Relaxed crystal structures

SrMg2RuH8 (P-3m1), relaxed in r2SCAN:
{"group": "P-3m1", "cell": {"a": 4.612, "c": 6.647}, "sites": [["Sr", "1a", 0, 0, 0], ["Mg", "2d", "1/3", "2/3", 0.3742], ["Ru", "1b", 0, 0, 0.5], ["H", "2d", "1/3", "2/3", 0.0873], ["H", "6i", 0.1677, 0.8323, 0.6518]]}

Mg2RuH6 (I4/m), relaxed in r2SCAN:
{"group": "I4/m", "cell": {"a": 4.688, "c": 6.603}, "sites": [["Ru", "2a", 0, 0, 0], ["Mg", "4d", 0, 0.5, 0.25], ["H", "4e", 0, 0, 0.2529], ["H", "8h", 0.2158, 0.2833, 0]]}

Mg2RuH6 (R-3), relaxed in r2SCAN:
{"group": "R-3", "cell": {"a": 4.687, "c": 11.451}, "sites": [["Ru", "3a", 0, 0, 0], ["Mg", "6c", 0, 0, 0.2499], ["H", "18f", 0.2065, 0.3332, 0.084]]}

Mg2RuH6 (P-3), relaxed in r2SCAN:
{"group": "P-3", "cell": {"a": 4.681, "c": 5.155}, "sites": [["Ru", "1a", 0, 0, 0], ["Mg", "2d", "1/3", "2/3", 0.8955], ["H", "6g", 0.2384, 0.3091, 0.2072]]}

Mg2RuH6 (C2/m), relaxed in r2SCAN:
{"group": "C2/m", "cell": {"a": 8.122, "b": 4.674, "c": 4.683, "beta": 125.21}, "sites": [["Mg", "4i", 0.2501, 0, 0.7516], ["Ru", "2a", 0, 0, 0], ["H", "4i", 0.2493, 0, 0.2983], ["H", "8j", 0.0254, 0.2521, 0.7752]]}
